Relaxed surfaces of PdSe (P42/mbc)

Miller indices refer to the conventional cell with roughly a = 11.6 Å, c = 7.0 Å. A slab's termination, or an adsorbate's site, needn't be the most stable one. Unless it was free, the lattice is the bulk crystal's, which may come from another functional.

A (100) slab (24 Pd and 24 Se atoms), relaxed in r2SCAN:
48
Lattice="7.0566 0 0 0 11.6877 0 0 0 24.9196" pbc="T T F"
Se 1.673 7.371 7.505
Se 5.383 7.371 7.505
Pd 0 9.277 7.689
Se 1.636 2.535 7.924
Se 5.42 2.535 7.924
Pd 3.528 8.855 8.211
Pd 1.481 4.929 8.317
Pd 5.575 4.929 8.317
Pd 3.528 1.009 8.377
Se 1.91 10.638 8.637
Se 5.147 10.638 8.637
Pd 0 7.171 9.376
Pd 0 1.893 9.681
Se 1.961 4.564 10.605
Se 5.095 4.564 10.605
Pd 3.528 2.657 10.823
Pd 3.528 6.397 10.943
Se 1.601 7.938 11.085
Se 5.455 7.938 11.085
Pd 1.684 10.408 11.092
Pd 5.373 10.408 11.092
Se 1.696 1.152 11.34
Se 5.36 1.152 11.34
Pd 0 4.353 12.058
Pd 0 7.335 12.862
Se 1.696 10.536 13.579
Se 5.36 10.536 13.579
Pd 1.684 1.28 13.827
Pd 5.373 1.28 13.827
Se 1.601 3.75 13.834
Se 5.455 3.75 13.834
Pd 3.528 5.291 13.977
Pd 3.528 9.031 14.096
Se 1.961 7.124 14.314
Se 5.095 7.124 14.314
Pd 0 9.794 15.239
Pd 0 4.517 15.543
Se 1.91 1.049 16.283
Se 5.147 1.049 16.283
Pd 3.528 10.678 16.543
Pd 1.481 6.759 16.602
Pd 5.575 6.759 16.602
Pd 3.528 2.833 16.709
Se 1.636 9.153 16.995
Se 5.42 9.153 16.995
Pd 0 2.411 17.231
Se 1.673 4.316 17.415
Se 5.383 4.316 17.415

A (110) slab (48 Pd and 48 Se atoms), relaxed in r2SCAN:
96
Lattice="7.0566 0 0 0 16.529 0 0 0 29.7067" pbc="T T F"
Se 2.349 2.499 7.03
Se 4.707 2.499 7.03
Se 1.179 5.765 7.03
Se 5.877 5.765 7.03
Pd 3.528 0.621 8.114
Pd 0 7.643 8.114
Pd 0 10.675 8.409
Pd 3.528 10.758 8.403
Pd 0 14.036 8.403
Pd 3.528 14.118 8.409
Pd 1.764 4.132 8.775
Pd 5.292 4.132 8.775
Se 1.931 8.913 8.942
Se 5.126 8.913 8.942
Se 1.597 15.88 8.942
Se 5.459 15.88 8.942
Se 1.764 12.397 8.959
Se 5.292 12.397 8.959
Pd 0 1.034 9.929
Pd 3.528 7.231 9.929
Se 1.782 2.532 10.656
Se 5.274 2.532 10.656
Se 1.746 5.733 10.656
Se 5.311 5.733 10.656
Pd 1.627 10.535 10.788
Pd 5.43 10.535 10.788
Pd 1.902 14.259 10.788
Pd 5.155 14.259 10.788
Pd 3.528 1.03 11.42
Pd 0 7.235 11.42
Se 1.764 12.397 12.374
Se 5.292 12.397 12.374
Pd 1.764 4.132 12.524
Pd 5.292 4.132 12.524
Se 1.581 8.809 12.511
Se 5.475 8.809 12.511
Se 1.947 15.985 12.511
Se 5.109 15.985 12.511
Pd 0 0.703 13.394
Pd 3.528 7.562 13.394
Pd 3.528 11.624 13.852
Pd 0 13.169 13.852
Pd 0 9.696 14.193
Pd 3.528 15.097 14.193
Se 1.599 2.377 14.253
Se 5.457 2.377 14.253
Se 1.929 5.887 14.253
Se 5.128 5.887 14.253
Pd 3.528 1.432 15.514
Pd 0 6.833 15.514
Se 1.929 10.642 15.453
Se 5.128 10.642 15.453
Se 1.599 14.152 15.453
Se 5.457 14.152 15.453
Pd 0 3.36 15.854
Pd 3.528 4.905 15.854
Pd 3.528 8.967 16.313
Pd 0 15.826 16.313
Se 1.947 0.544 17.196
Se 5.109 0.544 17.196
Se 1.581 7.72 17.196
Se 5.475 7.72 17.196
Pd 1.764 12.397 17.183
Pd 5.292 12.397 17.183
Se 1.764 4.132 17.333
Se 5.292 4.132 17.333
Pd 0 9.294 18.286
Pd 3.528 15.499 18.286
Pd 1.902 2.27 18.919
Pd 5.155 2.27 18.919
Pd 1.627 5.994 18.919
Pd 5.43 5.994 18.919
Se 1.746 10.796 19.051
Se 5.311 10.796 19.051
Se 1.782 13.997 19.051
Se 5.274 13.997 19.051
Pd 3.528 9.298 19.778
Pd 0 15.495 19.778
Se 1.764 4.132 20.747
Se 5.292 4.132 20.747
Se 1.597 0.649 20.764
Se 5.459 0.649 20.764
Se 1.931 7.616 20.764
Se 5.126 7.616 20.764
Pd 1.764 12.397 20.931
Pd 5.292 12.397 20.931
Pd 3.528 2.411 21.298
Pd 0 2.493 21.304
Pd 3.528 5.771 21.304
Pd 0 5.854 21.298
Pd 0 8.886 21.592
Pd 3.528 15.908 21.592
Se 1.179 10.764 22.677
Se 5.877 10.764 22.677
Se 2.349 14.03 22.677
Se 4.707 14.03 22.677

A (101) slab (48 Pd and 48 Se atoms), relaxed in r2SCAN:
96
Lattice="11.6877 0 0 0 13.6528 0 0 0 25.8201" pbc="T T F"
Se 3.648 11.557 6.911
Se 10.504 4.816 7.449
Se 10.798 11.113 7.447
Se 7.159 11.021 7.571
Pd 1.393 11.875 7.762
Se 6.982 3.86 7.891
Se 2.187 4.132 7.961
Pd 3.517 0.021 8.066
Pd 11.036 13.571 8.212
Pd 4.578 4.223 8.397
Pd 3.098 9.852 8.439
Se 7.913 9.062 8.73
Se 1.118 8.444 8.759
Pd 8.549 5.418 8.921
Pd 0.61 5.781 8.947
Se 1.426 0.83 9.049
Se 4.761 1.874 8.956
Pd 10.446 9.187 8.978
Pd 9.004 11.919 9
Pd 7.163 1.701 9.126
Pd 5.29 11.681 9.073
Se 9.596 1.624 9.218
Se 4.543 7.982 9.43
Pd 10.583 3.778 9.63
Pd 1.602 3.144 10.132
Se 10.234 6.99 10.143
Se 7.109 13.076 10.163
Pd 6.294 9.286 10.641
Pd 1.345 12.523 10.643
Pd 4.512 5.819 10.671
Se 7.005 5.635 10.79
Pd 2.549 8.785 10.783
Se 10.544 12.422 10.82
Se 2.06 5.542 10.895
Se 3.797 12.579 10.861
Pd 4.282 1.361 11.279
Pd 10.014 1.008 11.568
Se 1.064 10.402 11.923
Se 9.747 3.427 11.954
Se 4.775 3.65 11.968
Pd 8.511 7.074 12.029
Pd 7.223 3.573 12.149
Pd 0.39 6.94 12.072
Pd 10.284 10.345 12.07
Se 7.811 10.442 12.246
Se 4.461 9.405 12.295
Se 1.367 2.721 12.578
Pd 7.36 12.828 12.656
Se 10.32 8.22 13.242
Pd 4.328 11.767 13.165
Se 7.227 1.537 13.525
Se 3.876 0.5 13.574
Pd 1.403 0.596 13.75
Pd 11.298 4.002 13.748
Pd 4.464 7.368 13.671
Pd 3.177 3.868 13.791
Se 10.623 0.54 13.897
Se 6.913 7.292 13.852
Se 1.94 7.514 13.866
Pd 1.674 9.934 14.252
Pd 7.406 9.581 14.541
Se 9.628 5.4 14.925
Pd 9.139 2.157 15.038
Se 4.682 5.307 15.03
Se 7.891 12.016 14.959
Se 1.143 12.173 15
Pd 7.176 5.123 15.149
Pd 5.394 1.656 15.179
Pd 10.343 12.071 15.177
Se 1.454 3.952 15.677
Pd 10.086 7.798 15.688
Se 4.579 11.519 15.657
Pd 1.105 7.164 16.19
Se 7.145 2.96 16.39
Se 2.092 9.318 16.602
Pd 4.525 9.24 16.694
Pd 6.397 12.914 16.747
Pd 1.242 1.755 16.843
Se 10.262 10.112 16.771
Pd 2.684 12.675 16.82
Pd 11.078 5.161 16.873
Pd 3.138 5.524 16.899
Se 6.926 9.068 16.864
Se 3.775 1.88 17.09
Se 10.57 2.498 17.061
Pd 8.59 1.09 17.381
Pd 7.11 6.719 17.423
Pd 0.652 11.024 17.608
Pd 8.171 10.921 17.754
Se 9.501 6.809 17.859
Se 4.706 7.082 17.929
Pd 10.295 12.719 18.058
Se 4.528 13.573 18.249
Se 1.184 6.125 18.371
Se 0.89 13.481 18.373
Se 8.04 13.037 18.909

A (310) slab (72 Pd and 72 Se atoms), relaxed in r2SCAN:
144
Lattice="7.0566 0 0 0 36.9599 0 0 0 26.5048" pbc="T T F"
Se 2.349 9.126 7.586
Se 4.708 9.126 7.586
Se 1.598 5.499 7.956
Se 5.458 5.499 7.956
Pd 3.528 6.97 8.023
Se 1.924 25.343 8.322
Se 5.132 25.343 8.322
Se 1.76 21.777 8.373
Se 5.297 21.777 8.373
Pd 3.528 23.446 8.529
Se 1.663 0.88 8.764
Se 5.393 0.88 8.764
Se 1.183 12.242 8.854
Se 5.874 12.242 8.854
Pd 1.465 3.354 9.023
Pd 5.592 3.354 9.023
Pd 3.528 27.043 8.973
Pd 0 15.77 9.214
Pd 1.986 19.642 9.43
Pd 5.07 19.642 9.43
Pd 0 36.037 9.418
Pd 0 6.645 9.467
Pd 1.749 10.025 9.794
Pd 5.308 10.025 9.794
Pd 0 22.724 9.766
Pd 3.528 36.632 9.799
Se 1.7 28.504 9.87
Se 5.357 28.504 9.87
Se 1.706 17.266 10
Se 5.351 17.266 10
Pd 0 30.284 10.142
Pd 3.528 30.177 10.201
Pd 0 33.393 10.454
Pd 0 1.479 10.614
Pd 1.438 26.038 10.634
Pd 5.618 26.038 10.634
Pd 0 13.43 10.666
Pd 3.528 6.206 10.828
Se 1.729 7.814 10.847
Se 5.327 7.814 10.847
Pd 3.528 15.854 10.855
Pd 3.528 33.286 10.901
Se 1.876 35.124 10.887
Se 5.18 35.124 10.887
Se 1.943 4.342 11.132
Se 5.114 4.342 11.132
Se 1.677 31.676 11.342
Se 5.38 31.676 11.342
Se 1.56 23.724 11.392
Se 5.496 23.724 11.392
Se 1.961 20.377 11.712
Se 5.096 20.377 11.712
Pd 3.528 22.273 11.653
Pd 0 17.412 11.841
Se 1.956 14.256 11.922
Se 5.1 14.256 11.922
Pd 3.528 2.678 11.966
Pd 3.528 12.363 12.111
Se 1.745 10.69 12.163
Se 5.311 10.69 12.163
Pd 1.825 29.288 12.263
Pd 5.232 29.288 12.263
Se 1.581 1.267 12.504
Se 5.476 1.267 12.504
Pd 0 5.015 12.471
Pd 3.528 18.706 12.626
Se 1.7 26.948 12.926
Se 5.357 26.948 12.926
Pd 0 32.538 13.128
Pd 1.682 8.459 13.239
Pd 5.375 8.459 13.239
Pd 0 20.597 13.192
Pd 0 23.755 13.312
Pd 1.682 35.893 13.266
Pd 5.375 35.893 13.266
Pd 0 11.814 13.376
Se 1.7 17.403 13.579
Se 5.357 17.403 13.579
Pd 3.528 25.646 13.879
Pd 0 2.377 14.034
Se 1.581 6.125 14.001
Se 5.476 6.125 14.001
Pd 1.825 15.064 14.242
Pd 5.232 15.064 14.242
Se 1.745 33.662 14.342
Se 5.311 33.662 14.342
Pd 3.528 31.988 14.394
Pd 3.528 4.714 14.539
Se 1.956 30.096 14.583
Se 5.1 30.096 14.583
Pd 0 26.94 14.664
Se 1.961 23.975 14.793
Se 5.096 23.975 14.793
Pd 3.528 22.079 14.852
Se 1.56 20.628 15.113
Se 5.496 20.628 15.113
Se 1.677 12.675 15.163
Se 5.38 12.675 15.163
Se 1.943 3.05 15.373
Se 5.114 3.05 15.373
Se 1.876 9.228 15.617
Se 5.18 9.228 15.617
Pd 3.528 11.066 15.604
Pd 3.528 28.498 15.65
Pd 3.528 1.186 15.676
Se 1.729 36.538 15.658
Se 5.327 36.538 15.658
Pd 0 30.922 15.838
Pd 0 5.913 15.891
Pd 1.438 18.314 15.871
Pd 5.618 18.314 15.871
Pd 0 10.959 16.05
Pd 3.528 14.175 16.304
Pd 0 14.068 16.363
Se 1.706 27.086 16.504
Se 5.351 27.086 16.504
Se 1.7 15.848 16.635
Se 5.357 15.848 16.635
Pd 3.528 7.72 16.705
Pd 0 21.628 16.739
Pd 1.749 34.327 16.711
Pd 5.308 34.327 16.711
Pd 0 0.747 17.038
Pd 0 8.315 17.087
Pd 1.986 24.71 17.075
Pd 5.07 24.71 17.075
Pd 0 28.582 17.291
Pd 1.465 4.038 17.482
Pd 5.592 4.038 17.482
Pd 3.528 17.309 17.532
Se 1.663 6.512 17.741
Se 5.393 6.512 17.741
Se 1.183 32.11 17.651
Se 5.874 32.11 17.651
Pd 3.528 20.905 17.976
Se 1.76 22.575 18.132
Se 5.297 22.575 18.132
Se 1.924 19.009 18.182
Se 5.132 19.009 18.182
Pd 3.528 0.422 18.482
Se 1.598 1.893 18.549
Se 5.458 1.893 18.549
Se 2.349 35.226 18.919
Se 4.708 35.226 18.919

A (210) slab (48 Pd and 48 Se atoms), relaxed in r2SCAN:
96
Lattice="7.0566 0 0 0 26.1346 0 0 0 24.5691" pbc="T T F"
Se 1.725 5.412 7.193
Se 5.331 5.412 7.193
Se 1.799 11.89 7.536
Se 5.258 11.89 7.536
Pd 0 3.825 7.883
Se 1.801 18.896 8.14
Se 5.255 18.896 8.14
Pd 3.528 13.41 8.208
Pd 0 20.482 8.33
Se 1.96 25.652 8.307
Se 5.096 25.652 8.307
Pd 3.528 4.344 8.531
Pd 0 6.617 8.532
Pd 3.528 1.317 8.627
Pd 0 13.145 8.62
Pd 3.528 23.809 8.757
Pd 2.035 10.027 9.031
Pd 5.022 10.027 9.031
Pd 1.464 16.731 9.143
Pd 5.592 16.731 9.143
Se 1.646 22.228 9.112
Se 5.411 22.228 9.112
Se 1.659 2.861 9.364
Se 5.398 2.861 9.364
Se 1.685 7.767 9.9
Se 5.371 7.767 9.9
Se 1.671 14.425 9.944
Se 5.385 14.425 9.944
Pd 2.067 20.124 10.316
Pd 4.989 20.124 10.316
Pd 1.536 0.556 10.497
Pd 5.521 0.556 10.497
Pd 0 23.4 10.544
Pd 3.528 6.345 10.743
Pd 3.528 12.936 10.839
Pd 0 4.053 10.876
Se 1.907 11.123 11.204
Se 5.15 11.123 11.204
Se 1.804 17.871 11.23
Se 5.253 17.871 11.23
Pd 0 8.121 11.714
Pd 0 14.506 11.848
Se 1.686 24.613 11.787
Se 5.37 24.613 11.787
Pd 3.528 23.04 11.997
Se 1.974 4.939 12.052
Se 5.082 4.939 12.052
Pd 3.528 16.48 12.207
Pd 3.528 9.655 12.362
Se 1.974 21.196 12.518
Se 5.082 21.196 12.518
Pd 3.528 3.095 12.572
Pd 0 11.629 12.721
Se 1.686 1.522 12.782
Se 5.37 1.522 12.782
Pd 0 18.014 12.855
Se 1.804 8.264 13.339
Se 5.253 8.264 13.339
Se 1.907 15.012 13.365
Se 5.15 15.012 13.365
Pd 3.528 13.198 13.73
Pd 0 22.082 13.693
Pd 3.528 19.79 13.826
Pd 0 2.735 14.025
Pd 1.536 25.579 14.073
Pd 5.521 25.579 14.073
Pd 2.067 6.011 14.253
Pd 4.989 6.011 14.253
Se 1.671 11.71 14.625
Se 5.385 11.71 14.625
Se 1.685 18.368 14.669
Se 5.371 18.368 14.669
Se 1.659 23.273 15.205
Se 5.398 23.273 15.205
Pd 1.464 9.403 15.426
Pd 5.592 9.403 15.426
Se 1.646 3.907 15.458
Se 5.411 3.907 15.458
Pd 2.035 16.107 15.538
Pd 5.022 16.107 15.538
Pd 3.528 2.325 15.812
Pd 0 12.99 15.949
Pd 3.528 24.817 15.942
Pd 0 19.517 16.037
Pd 3.528 21.79 16.038
Pd 0 5.653 16.239
Se 1.96 0.483 16.262
Se 5.096 0.483 16.262
Se 1.801 7.238 16.429
Se 5.255 7.238 16.429
Pd 3.528 12.724 16.361
Pd 0 22.309 16.686
Se 1.799 14.244 17.033
Se 5.258 14.244 17.033
Se 1.725 20.722 17.376
Se 5.331 20.722 17.376
